Relaxed surfaces of Y5Ni2 (C2/c)

Miller indices refer to the conventional cell with roughly a = 16.4 Å, b = 6.4 Å, c = 7.0 Å, beta = 96.5°. A slab's termination, or an adsorbate's site, needn't be the most stable one. Unless it was free, the lattice is the bulk crystal's, which may come from another functional.

A (100) slab (8 Ni and 20 Y atoms), relaxed in r2SCAN:
28
Lattice="6.4037 0 0 0 6.8355 0 0 0 30.5577" pbc="T T F"
Y 2.72 3.283 7.859
Y 3.683 6.7 7.859
Ni 2.026 1.388 9.471
Y 5.798 2.414 9.519
Ni 4.378 4.806 9.471
Y 0.606 5.832 9.519
Y 3.643 0.066 11.234
Y 2.761 3.484 11.234
Y 0.669 0.98 12.691
Y 5.734 4.398 12.691
Ni 4.555 2.01 13.067
Ni 1.849 5.428 13.067
Y 3.598 0.081 14.75
Y 2.806 3.498 14.75
Y 6.008 2.432 15.808
Y 0.396 5.85 15.808
Ni 5.051 0.502 17.491
Ni 1.353 3.92 17.491
Y 2.533 1.532 17.866
Y 3.871 4.95 17.866
Y 5.963 2.446 19.324
Y 0.441 5.864 19.324
Y 3.808 0.098 21.038
Y 2.596 3.516 21.038
Ni 1.176 1.124 21.087
Ni 5.228 4.542 21.087
Y 5.922 2.648 22.699
Y 0.482 6.065 22.699

A (11-1) slab (12 Ni and 30 Y atoms), relaxed in r2SCAN:
42
Lattice="8.8512 0 0 2.9842 8.8784 0 0 0 28.3587" pbc="T T F"
Y 9.669 5.991 7.865
Y 7.518 8.755 8.329
Y 0.883 0.592 8.45
Y 3.276 3.451 8.584
Ni 9.391 3.338 8.663
Ni 10.231 8.408 8.982
Y 6.867 2.192 9.453
Y 6.603 5.738 9.746
Ni 5.697 8.337 10.282
Y 3.317 6.695 10.414
Ni 4.594 4.21 10.785
Y 9.753 4.218 11.046
Y 9.021 7.86 11.264
Y 3.738 1.717 11.512
Y 9.048 0.832 12.038
Y 6.682 3.648 12.619
Y 5.851 7.298 12.84
Ni 11.105 7.343 13.106
Y 3.412 4.756 13.356
Ni 9.842 3.131 13.463
Y 8.996 5.878 14.099
Y 6.137 0.604 14.26
Ni 5.291 3.351 14.896
Y 2.87 1.726 15.003
Ni 7.012 8.018 15.253
Y 3.415 8.063 15.519
Y 8.451 2.834 15.74
Y 6.085 5.65 16.321
Y 2.544 4.766 16.846
Y 9.096 7.5 17.095
Y 5.38 2.265 17.313
Ni 1.688 2.273 17.573
Y 5.949 8.665 17.945
Ni 3.569 7.024 18.076
Y 8.53 0.744 18.613
Y 8.266 4.29 18.906
Ni 7.886 6.953 19.376
Ni 5.742 3.144 19.696
Y 3.005 3.031 19.775
Y 5.398 5.89 19.909
Y 10.599 6.605 20.029
Y 5.464 0.491 20.494

A (312) slab (20 Ni and 50 Y atoms), relaxed in r2SCAN:
70
Lattice="11.6999 0 0 -3.6964 12.1118 0 0 0 26.9119" pbc="T T F"
Y -3.625 12.086 7.78
Y 8.351 1.227 7.969
Ni 2.6 0.048 8.091
Y 4.156 5.231 8.108
Y 8.759 4.687 8.178
Y 0.331 6.271 8.426
Ni 3.171 11.296 8.355
Y -2.421 8.689 8.579
Y 0.852 10.059 8.659
Y 5.525 9.65 8.818
Y 4.936 1.333 8.903
Ni 10.44 2.441 8.946
Y 1.591 2.747 8.993
Ni 6.136 3.843 9.052
Ni 2.016 5.235 10.124
Ni 9.332 6.474 10.09
Y 6.544 6.414 10.26
Y 3.001 7.757 10.389
Y -1.553 11.737 10.599
Y 10.354 0.499 10.926
Y -0.791 4.352 10.943
Y 3.355 11.298 10.931
Y 7.689 3.001 10.981
Y 4.149 3.913 11.255
Y -0.49 7.919 11.446
Ni 0.695 10.387 11.415
Ni 5.134 9.119 11.482
Y 7.795 9.378 11.697
Y 4.631 0.756 12.798
Y 1.275 2.182 12.829
Ni 7.358 1.067 12.963
Y 8.545 6.075 13.003
Y 1.693 5.583 13.135
Ni 8.052 11.858 13.147
Y 4.988 7.097 13.366
Y 2.109 9.44 13.546
Ni -0.955 4.678 13.765
Y 5.404 10.954 13.777
Ni 3.435 3.358 13.949
Y -1.448 10.462 13.909
Y 9.519 2.243 14.083
Y 6.162 3.669 14.114
Y -0.698 7.159 15.215
Ni 1.963 7.418 15.43
Ni 6.402 6.15 15.497
Y 7.586 8.618 15.466
Y 6.645 0.512 15.657
Y 3.104 1.424 15.931
Y 11.584 0.073 15.969
Y 0.439 3.926 15.986
Y 3.742 5.239 15.981
Y 8.65 4.8 16.313
Y 4.095 8.779 16.523
Y 0.553 10.123 16.652
Ni -2.235 10.063 16.822
Ni 5.081 11.302 16.788
Ni 4.657 0.582 17.86
Y 9.202 1.678 17.918
Ni 0.353 1.984 17.965
Y 5.857 3.092 18.009
Y 1.572 6.887 18.094
Y 6.245 6.478 18.253
Y -2.182 7.848 18.333
Y 6.766 10.266 18.486
Ni 3.926 5.241 18.557
Y -1.662 11.849 18.734
Ni 8.193 4.377 18.821
Y 2.941 11.306 18.804
Y 2.442 3.197 18.942
Y -0.978 4.45 19.132

A (201) slab (12 Ni and 30 Y atoms), relaxed in r2SCAN:
42
Lattice="6.4037 0 0 3.2018 11.2533 0 0 0 29.1534" pbc="T T F"
Y 5.792 2.927 7.797
Y 2.632 0.967 8.308
Y 3.474 5.746 8.319
Y 9.025 10.456 8.406
Ni 8.133 7.715 8.553
Ni 1.8 3.367 8.774
Y 5.71 8.615 9.139
Y 6.972 5.425 10.066
Ni 4.477 10.544 10.452
Y 6.759 1.779 10.846
Y 3.58 3.34 10.786
Ni 4.46 5.97 10.913
Y 2.743 8.158 10.889
Y 7.037 11.03 11.506
Y 5.708 7.697 12.68
Ni 5.054 1.558 13.167
Y 2.76 5.648 13.297
Y 3.596 10.527 13.303
Y 5.986 4.121 13.364
Ni 8.285 8.191 13.584
Y 2.522 2.067 14.044
Y 7.084 10.066 15.109
Ni 1.32 3.942 15.569
Y 3.62 8.012 15.79
Y 6.009 1.605 15.85
Y 6.845 6.485 15.856
Ni 4.551 10.574 15.987
Y 3.897 4.436 16.473
Y 2.569 1.103 17.647
Ni 5.146 6.162 18.241
Y 6.862 3.975 18.264
Y 9.25 10.353 18.307
Y 6.025 8.792 18.368
Ni 5.129 1.589 18.702
Y 2.634 6.707 19.087
Y 3.895 3.517 20.014
Ni 7.805 8.765 20.38
Ni 1.473 4.417 20.601
Y 0.581 1.677 20.748
Y 6.132 6.387 20.835
Y 6.973 11.165 20.846
Y 3.814 9.205 21.357
